Relaxed structures from a DFT study of interstitial K at the Frank partial of interstitial type in Si (Fd-3m)

They can include metastable forms and reference structures, such as a clean host or a free molecule. Learned potentials proposed many of the starting structures, and made any amorphous part.

The host after the guest has left (Si624), relaxed in r2SCAN:
624
Lattice="20.0514 -20.3168 -0.0005 20.2121 20.3168 -0.0013 0 0 15.3992" pbc="T T T"
Si 25.352 -12.394 0.012
Si 25.37 -10.052 0.041
Si 18.648 -9.761 0.016
Si 14.115 -9.171 0.007
Si 20.898 -9.007 0.029
Si 14.134 -6.778 0.04
Si 25.483 -0.423 0.007
Si 23.312 5.93 0.04
Si 25.541 6.82 0.03
Si 18.796 9.02 0.026
Si 25.569 9.204 0
Si 21.042 9.777 0.008
Si 14.329 10.038 0.044
Si 14.354 12.378 0.014
Si 27.652 -9.528 0.079
Si 27.667 -7.148 0.084
Si 20.929 -6.655 0.058
Si 29.968 -6.716 0.106
Si 23.211 -5.96 0.067
Si 16.369 -5.903 0.058
Si 29.993 -4.382 0.139
Si 23.245 -3.581 0.085
Si 16.378 -3.523 0.102
Si 25.529 -2.856 0.082
Si 11.798 -2.814 0.115
Si 18.654 -2.739 0.102
Si 21.015 2.757 0.094
Si 14.156 2.889 0.149
Si 16.441 3.6 0.117
Si 23.287 3.551 0.072
Si 16.489 5.975 0.08
Si 9.773 6.559 0.116
Si 18.766 6.67 0.058
Si 12.043 7.122 0.095
Si 12.048 9.495 0.072
Si 18.688 -0.367 0.169
Si 20.954 0.384 0.154
Si 9.751 4.164 0.166
Si 14.167 0.468 0.263
Si 11.908 -0.297 0.419
Si 8.303 -1.337 1.48
Si 6.016 -1.134 1.61
Si 5.949 1.127 1.667
Si 31.355 1.265 1.725
Si 19.743 -19.146 1.779
Si 6.388 -4.765 1.845
Si 8.505 -3.634 1.841
Si 35.932 -1.969 1.805
Si 33.837 -1.144 1.766
Si 33.661 1.115 1.762
Si 3.839 1.958 1.757
Si 37.805 1.975 1.776
Si 22.135 16.014 1.843
Si 22.097 18.355 1.751
Si 19.951 19.16 1.779
Si 24.112 -16.059 1.877
Si 17.554 -15.999 1.862
Si 19.749 -15.202 1.871
Si 26.437 -13.252 1.936
Si 13.068 -13.228 1.885
Si 19.753 -12.87 1.905
Si 15.254 -12.243 1.902
Si 21.988 -12.137 1.919
Si 15.271 -9.882 1.929
Si 10.809 -9.579 1.896
Si 17.501 -9.021 1.944
Si 10.857 -7.199 1.889
Si 33.364 -4.77 1.912
Si 35.652 -4.264 1.884
Si 28.941 -3.099 1.933
Si 26.74 3.581 1.94
Si 31.155 3.6 1.863
Si 6.355 4.741 1.897
Si 33.28 4.756 1.864
Si 26.724 6.035 1.927
Si 28.84 7.207 1.889
Si 22.19 9.039 1.934
Si 28.886 9.588 1.89
Si 17.685 9.815 1.95
Si 24.415 9.904 1.921
Si 17.713 12.149 1.918
Si 24.429 12.258 1.888
Si 19.943 12.886 1.897
Si 13.28 13.224 1.945
Si 26.615 13.227 1.868
Si 19.944 15.217 1.864
Si 28.741 -10.445 2.01
Si 22.018 -9.799 1.951
Si 24.295 -9.166 1.966
Si 31.044 -7.587 2.022
Si 24.335 -6.796 1.989
Si 17.524 -6.657 1.977
Si 26.621 -6.164 2.004
Si 12.978 -6.036 1.968
Si 19.789 -5.877 1.987
Si 26.654 -3.741 2.005
Si 12.965 -3.599 2.029
Si 19.82 -3.512 2.017
Si 22.111 -2.776 2.016
Si 15.225 -2.741 2.035
Si 22.179 -0.4 2.04
Si 24.475 0.382 2.03
Si 17.585 2.796 2.043
Si 24.47 2.769 1.984
Si 19.871 3.533 2.018
Si 19.907 5.896 1.985
Si 13.105 6.198 2.03
Si 22.167 6.678 1.965
Si 15.384 6.819 2.003
Si 8.688 7.494 2.026
Si 15.412 9.18 1.974
Si 10.973 10.379 2.012
Si 17.556 0.42 2.1
Si 10.784 3.156 2.125
Si 13.063 3.794 2.065
Si 15.294 -0.346 2.161
Si 10.869 0.719 2.418
Si 8.822 -0.064 3.342
Si 5.04 -1.924 3.557
Si 29.056 -1.243 3.601
Si 7.146 1.598 3.587
Si 20.752 -18.341 3.711
Si 32.688 -1.636 3.7
Si 2.886 -1.154 3.668
Si 36.889 -1.148 3.734
Si 31.01 -0.002 3.662
Si 2.839 1.159 3.683
Si 36.835 1.165 3.709
Si 34.684 1.933 3.659
Si 18.968 18.353 3.723
Si 20.826 -15.998 3.792
Si 23.043 -15.258 3.805
Si 16.459 -15.23 3.792
Si 16.43 -12.908 3.822
Si 23.077 -12.944 3.841
Si 18.643 -12.096 3.833
Si 11.957 -10.235 3.824
Si 9.709 -6.544 3.804
Si 5.185 -4.213 3.761
Si 9.728 -4.153 3.788
Si 32.27 -3.909 3.825
Si 7.437 3.883 3.819
Si 29.976 4.179 3.812
Si 34.501 4.225 3.783
Si 29.987 6.565 3.815
Si 32.123 7.718 3.813
Si 25.581 9.177 3.835
Si 27.741 10.247 3.815
Si 21.052 12.116 3.824
Si 27.786 12.612 3.795
Si 16.628 12.948 3.845
Si 23.262 12.931 3.807
Si 16.662 15.261 3.814
Si 23.228 15.25 3.773
Si 18.873 16.011 3.789
Si 25.356 -12.385 3.861
Si 25.378 -10.04 3.889
Si 18.654 -9.754 3.865
Si 27.661 -9.508 3.926
Si 14.118 -9.168 3.857
Si 20.904 -9 3.878
Si 27.682 -7.122 3.928
Si 14.137 -6.775 3.889
Si 20.938 -6.647 3.907
Si 29.971 -6.621 3.933
Si 16.373 -5.9 3.906
Si 23.221 -5.949 3.915
Si 29.952 -4.236 3.856
Si 23.264 -3.569 3.936
Si 16.386 -3.52 3.949
Si 25.553 -2.843 3.945
Si 18.666 -2.737 3.947
Si 21.037 2.752 3.935
Si 27.889 2.907 3.937
Si 23.315 3.538 3.916
Si 23.326 5.917 3.885
Si 16.489 5.975 3.93
Si 18.766 6.67 3.906
Si 25.566 6.779 3.859
Si 18.796 9.02 3.876
Si 12.046 9.498 3.945
Si 21.042 9.777 3.855
Si 14.327 10.04 3.9
Si 14.353 12.38 3.875
Si 11.797 -2.816 3.963
Si 18.728 -0.366 3.996
Si 25.533 -0.414 4.043
Si 21.017 0.38 3.971
Si 14.156 2.888 3.998
Si 16.441 3.6 3.964
Si 9.749 4.165 4.016
Si 9.772 6.561 3.967
Si 12.041 7.125 3.957
Si 14.162 0.467 4.11
Si 11.904 -0.298 4.267
Si 27.737 0.474 4.357
Si 8.302 -1.337 5.329
Si 6.016 -1.134 5.459
Si 5.945 1.127 5.519
Si 31.499 1.366 5.526
Si 19.754 -19.143 5.643
Si 33.824 -1.126 5.635
Si 33.767 1.137 5.59
Si 3.834 1.96 5.61
Si 37.82 1.982 5.647
Si 22.105 18.356 5.609
Si 19.962 19.163 5.645
Si 24.113 -16.057 5.727
Si 17.556 -15.992 5.715
Si 19.752 -15.198 5.722
Si 13.082 -13.208 5.738
Si 10.809 -9.577 5.747
Si 10.857 -7.198 5.739
Si 6.389 -4.766 5.693
Si 35.638 -4.26 5.734
Si 8.505 -3.634 5.69
Si 35.917 -1.965 5.669
Si 31.19 3.662 5.726
Si 6.357 4.745 5.747
Si 33.309 4.783 5.722
Si 28.836 7.215 5.748
Si 28.886 9.593 5.743
Si 24.432 12.252 5.728
Si 19.944 12.886 5.748
Si 26.616 13.225 5.715
Si 19.946 15.216 5.716
Si 22.137 16.015 5.694
Si 26.439 -13.245 5.786
Si 19.756 -12.866 5.755
Si 15.265 -12.232 5.752
Si 21.991 -12.133 5.768
Si 15.275 -9.875 5.78
Si 22.02 -9.796 5.8
Si 24.297 -9.161 5.815
Si 17.505 -9.017 5.793
Si 24.333 -6.792 5.837
Si 17.525 -6.655 5.826
Si 12.979 -6.035 5.817
Si 19.789 -5.877 5.835
Si 33.342 -4.752 5.757
Si 28.9 -3.014 5.802
Si 19.91 5.894 5.828
Si 26.705 6.071 5.811
Si 22.17 6.677 5.805
Si 22.192 9.037 5.778
Si 15.412 9.18 5.825
Si 17.685 9.815 5.8
Si 24.42 9.896 5.754
Si 17.714 12.149 5.772
Si 13.267 13.242 5.797
Si 28.74 -10.432 5.858
Si 31.015 -7.506 5.876
Si 26.618 -6.161 5.85
Si 26.64 -3.739 5.862
Si 12.967 -3.598 5.876
Si 19.821 -3.514 5.868
Si 22.111 -2.778 5.871
Si 15.228 -2.741 5.881
Si 22.123 -0.401 5.922
Si 17.568 0.418 5.927
Si 17.588 2.794 5.885
Si 24.455 2.769 5.858
Si 19.874 3.53 5.856
Si 26.708 3.642 5.863
Si 13.063 3.792 5.915
Si 13.105 6.195 5.882
Si 15.383 6.819 5.853
Si 8.691 7.503 5.875
Si 10.959 10.434 5.867
Si 15.302 -0.347 5.997
Si 24.386 0.375 5.95
Si 10.783 3.156 5.974
Si 10.866 0.719 6.266
Si 28.791 -0.617 6.407
Si 8.822 -0.064 7.191
Si 30.869 0.074 7.335
Si 5.046 -1.924 7.409
Si 7.146 1.599 7.436
Si 32.559 -1.592 7.511
Si 2.895 -1.153 7.523
Si 2.84 1.16 7.542
Si 34.685 1.939 7.535
Si 20.752 -18.339 7.576
Si 20.828 -15.996 7.643
Si 16.464 -15.227 7.647
Si 5.187 -4.214 7.61
Si 9.728 -4.152 7.636
Si 36.882 -1.145 7.59
Si 36.834 1.167 7.576
Si 34.508 4.231 7.645
Si 27.786 12.616 7.646
Si 23.231 15.247 7.619
Si 18.869 16.01 7.638
Si 18.962 18.352 7.578
Si 23.045 -15.256 7.655
Si 16.431 -12.905 7.675
Si 23.079 -12.941 7.691
Si 25.358 -12.381 7.711
Si 18.644 -12.096 7.684
Si 11.955 -10.236 7.675
Si 25.378 -10.035 7.74
Si 18.653 -9.755 7.716
Si 14.116 -9.169 7.707
Si 20.902 -9.003 7.728
Si 14.135 -6.776 7.739
Si 9.709 -6.542 7.653
Si 32.257 -3.879 7.672
Si 7.438 3.885 7.668
Si 29.956 4.17 7.666
Si 23.31 5.931 7.736
Si 29.983 6.56 7.668
Si 25.538 6.825 7.716
Si 32.12 7.717 7.663
Si 18.798 9.018 7.723
Si 25.568 9.207 7.688
Si 21.043 9.775 7.701
Si 14.324 10.046 7.747
Si 27.739 10.253 7.667
Si 21.055 12.115 7.672
Si 14.347 12.387 7.72
Si 23.265 12.928 7.651
Si 16.624 12.951 7.695
Si 16.655 15.264 7.661
Si 27.662 -9.501 7.777
Si 27.663 -7.112 7.781
Si 20.932 -6.652 7.757
Si 29.922 -6.514 7.788
Si 23.213 -5.958 7.767
Si 16.371 -5.903 7.755
Si 29.93 -4.087 7.779
Si 23.252 -3.581 7.796
Si 16.382 -3.523 7.799
Si 25.54 -2.861 7.815
Si 11.798 -2.816 7.811
Si 18.659 -2.74 7.797
Si 18.687 -0.368 7.848
Si 20.951 0.383 7.826
Si 21.013 2.756 7.787
Si 14.157 2.884 7.844
Si 27.864 2.867 7.816
Si 16.441 3.598 7.809
Si 23.284 3.553 7.768
Si 16.49 5.973 7.776
Si 9.772 6.563 7.815
Si 18.766 6.668 7.751
Si 12.039 7.135 7.801
Si 12.04 9.515 7.784
Si 25.491 -0.438 7.926
Si 9.751 4.166 7.865
Si 14.166 0.464 7.95
Si 11.907 -0.299 8.11
Si 27.72 0.369 8.265
Si 8.308 -1.336 9.179
Si 6.022 -1.134 9.311
Si 31.363 1.325 9.335
Si 5.951 1.127 9.37
Si 33.655 1.138 9.413
Si 19.741 -19.145 9.505
Si 6.39 -4.764 9.544
Si 8.508 -3.633 9.54
Si 35.848 -1.95 9.495
Si 33.734 -1.122 9.452
Si 3.842 1.961 9.463
Si 37.802 1.978 9.517
Si 22.138 16.01 9.542
Si 22.108 18.352 9.458
Si 19.965 19.162 9.493
Si 24.114 -16.055 9.577
Si 17.558 -15.996 9.567
Si 19.752 -15.201 9.573
Si 13.074 -13.217 9.588
Si 26.44 -13.245 9.635
Si 19.752 -12.87 9.606
Si 15.259 -12.237 9.602
Si 21.987 -12.139 9.619
Si 15.271 -9.879 9.63
Si 10.808 -9.576 9.597
Si 17.5 -9.021 9.644
Si 10.856 -7.197 9.589
Si 33.337 -4.744 9.601
Si 35.631 -4.252 9.579
Si 31.17 3.639 9.573
Si 6.358 4.746 9.596
Si 33.295 4.772 9.574
Si 26.686 6.103 9.645
Si 28.833 7.218 9.598
Si 22.187 9.045 9.629
Si 28.885 9.595 9.594
Si 17.687 9.813 9.647
Si 24.409 9.915 9.607
Si 17.715 12.148 9.617
Si 24.428 12.265 9.581
Si 19.946 12.884 9.596
Si 13.258 13.249 9.639
Si 26.616 13.228 9.566
Si 19.945 15.214 9.563
Si 28.741 -10.433 9.705
Si 22.012 -9.803 9.651
Si 24.288 -9.173 9.668
Si 31.001 -7.479 9.703
Si 24.313 -6.808 9.693
Si 17.52 -6.66 9.677
Si 26.593 -6.184 9.712
Si 12.977 -6.036 9.667
Si 19.782 -5.883 9.686
Si 26.619 -3.772 9.742
Si 12.964 -3.599 9.726
Si 19.809 -3.52 9.719
Si 22.096 -2.783 9.725
Si 15.223 -2.743 9.73
Si 17.576 2.795 9.736
Si 24.422 2.779 9.699
Si 19.857 3.536 9.707
Si 26.665 3.686 9.682
Si 19.901 5.898 9.679
Si 13.106 6.194 9.723
Si 22.158 6.685 9.657
Si 15.385 6.818 9.7
Si 8.693 7.503 9.724
Si 15.413 9.18 9.67
Si 10.955 10.45 9.701
Si 28.887 -3.102 9.826
Si 22.059 -0.406 9.758
Si 15.283 -0.348 9.849
Si 17.539 0.419 9.778
Si 24.296 0.382 9.772
Si 10.785 3.155 9.823
Si 13.065 3.79 9.761
Si 10.875 0.718 10.115
Si 28.715 -0.657 10.37
Si 8.829 -0.065 11.042
Si 30.81 0.038 11.206
Si 5.049 -1.925 11.259
Si 7.154 1.598 11.285
Si 20.756 -18.34 11.425
Si 32.524 -1.608 11.363
Si 2.898 -1.155 11.37
Si 36.853 -1.149 11.414
Si 2.844 1.158 11.39
Si 36.758 1.163 11.423
Si 34.582 1.912 11.386
Si 18.94 18.353 11.411
Si 20.828 -15.998 11.494
Si 23.044 -15.258 11.506
Si 16.456 -15.238 11.495
Si 16.423 -12.915 11.524
Si 23.076 -12.945 11.541
Si 18.636 -12.103 11.534
Si 11.953 -10.237 11.525
Si 9.709 -6.54 11.504
Si 5.187 -4.214 11.461
Si 9.729 -4.151 11.488
Si 32.266 -3.901 11.533
Si 7.439 3.885 11.517
Si 29.945 4.16 11.513
Si 34.498 4.214 11.491
Si 29.983 6.554 11.518
Si 32.116 7.715 11.512
Si 25.562 9.22 11.535
Si 27.737 10.257 11.517
Si 21.054 12.116 11.523
Si 27.786 12.619 11.496
Si 23.264 12.928 11.507
Si 16.623 12.951 11.537
Si 23.23 15.248 11.472
Si 16.654 15.265 11.503
Si 18.867 16.011 11.483
Si 25.356 -12.388 11.561
Si 25.374 -10.044 11.59
Si 18.647 -9.762 11.566
Si 27.66 -9.517 11.627
Si 14.114 -9.171 11.557
Si 20.896 -9.009 11.579
Si 27.66 -7.134 11.632
Si 14.133 -6.778 11.589
Si 20.923 -6.658 11.609
Si 23.203 -5.965 11.622
Si 16.367 -5.905 11.606
Si 16.374 -3.526 11.649
Si 18.648 -2.742 11.646
Si 20.997 2.758 11.634
Si 27.796 2.943 11.619
Si 23.265 3.56 11.614
Si 23.301 5.938 11.584
Si 16.489 5.974 11.628
Si 18.765 6.669 11.605
Si 25.524 6.844 11.557
Si 12.041 7.129 11.64
Si 18.797 9.018 11.575
Si 12.043 9.506 11.614
Si 21.042 9.777 11.555
Si 14.326 10.044 11.591
Si 14.347 12.386 11.561
Si 29.927 -6.566 11.653
Si 29.953 -4.166 11.697
Si 23.24 -3.586 11.653
Si 25.524 -2.856 11.672
Si 11.799 -2.815 11.663
Si 18.659 -0.369 11.695
Si 25.361 -0.425 11.72
Si 20.908 0.386 11.667
Si 14.156 2.885 11.695
Si 16.44 3.599 11.663
Si 9.752 4.165 11.714
Si 9.774 6.561 11.663
Si 14.167 0.466 11.809
Si 11.908 -0.298 11.966
Si 27.489 0.53 12.109
Si 8.309 -1.337 13.03
Si 6.023 -1.135 13.161
Si 5.956 1.126 13.217
Si 31.234 1.231 13.247
Si 19.727 -19.147 13.34
Si 35.857 -1.956 13.333
Si 33.739 -1.146 13.288
Si 33.561 1.112 13.291
Si 3.848 1.959 13.309
Si 37.782 1.972 13.345
Si 22.1 18.353 13.3
Si 19.954 19.16 13.327
Si 24.114 -16.058 13.427
Si 17.551 -16.002 13.415
Si 19.747 -15.205 13.422
Si 13.066 -13.233 13.434
Si 10.808 -9.575 13.447
Si 10.856 -7.196 13.439
Si 6.39 -4.765 13.395
Si 35.64 -4.259 13.429
Si 8.507 -3.633 13.391
Si 31.162 3.582 13.414
Si 6.357 4.742 13.446
Si 33.282 4.75 13.414
Si 28.833 7.222 13.444
Si 28.884 9.598 13.443
Si 24.43 12.259 13.437
Si 19.944 12.885 13.445
Si 26.616 13.227 13.418
Si 19.943 15.216 13.411
Si 22.135 16.012 13.392
Si 26.438 -13.25 13.485
Si 19.748 -12.874 13.455
Si 15.251 -12.247 13.451
Si 21.983 -12.143 13.469
Si 15.267 -9.887 13.479
Si 22.01 -9.807 13.501
Si 24.287 -9.18 13.517
Si 17.496 -9.027 13.494
Si 31.025 -7.551 13.539
Si 24.316 -6.815 13.542
Si 17.515 -6.665 13.528
Si 12.978 -6.035 13.518
Si 19.776 -5.888 13.538
Si 33.353 -4.762 13.457
Si 24.408 2.778 13.536
Si 26.639 3.741 13.511
Si 19.904 5.897 13.534
Si 26.672 6.137 13.485
Si 22.161 6.684 13.514
Si 22.188 9.043 13.483
Si 15.413 9.18 13.518
Si 17.686 9.814 13.497
Si 24.414 9.906 13.468
Si 10.966 10.402 13.541
Si 17.713 12.149 13.464
Si 13.269 13.232 13.488
Si 28.741 -10.444 13.557
Si 26.599 -6.196 13.557
Si 26.646 -3.786 13.586
Si 12.965 -3.598 13.578
Si 19.796 -3.525 13.568
Si 22.075 -2.786 13.571
Si 15.224 -2.741 13.584
Si 21.997 -0.411 13.597
Si 17.554 0.42 13.646
Si 24.205 0.374 13.596
Si 17.579 2.796 13.592
Si 19.863 3.534 13.566
Si 13.065 3.791 13.611
Si 13.106 6.195 13.571
Si 15.385 6.818 13.55
Si 8.691 7.495 13.575
Si 28.963 -3.27 13.74
Si 15.293 -0.346 13.709
Si 10.785 3.156 13.674
Si 10.873 0.719 13.968
Si 27.58 0.47 14.627
Si 8.828 -0.065 14.893
Si 5.042 -1.925 15.106
Si 7.153 1.597 15.137
Si 29.009 -1.325 15.229
Si 2.889 -1.155 15.215
Si 30.932 -0.057 15.214
Si 2.843 1.157 15.231
Si 34.586 1.908 15.215
Si 20.755 -18.343 15.258
Si 20.825 -16.001 15.342
Si 16.45 -15.241 15.343
Si 5.185 -4.214 15.31
Si 9.728 -4.151 15.338
Si 32.647 -1.653 15.259
Si 36.862 -1.152 15.255
Si 36.763 1.16 15.26
Si 27.86 2.865 15.334
Si 29.958 4.154 15.335
Si 34.49 4.209 15.334
Si 27.786 12.617 15.348
Si 23.229 15.248 15.322
Si 18.871 16.012 15.334
Si 18.948 18.354 15.254
Si 23.041 -15.262 15.355
Si 16.421 -12.917 15.373
Si 23.073 -12.949 15.39
Si 18.636 -12.103 15.384
Si 11.955 -10.239 15.373
Si 9.709 -6.541 15.355
Si 32.279 -3.935 15.39
Si 7.439 3.883 15.368
Si 29.987 6.548 15.358
Si 32.118 7.712 15.359
Si 27.738 10.254 15.369
Si 21.052 12.116 15.374
Si 16.628 12.948 15.388
Si 23.263 12.928 15.358
Si 16.66 15.262 15.354
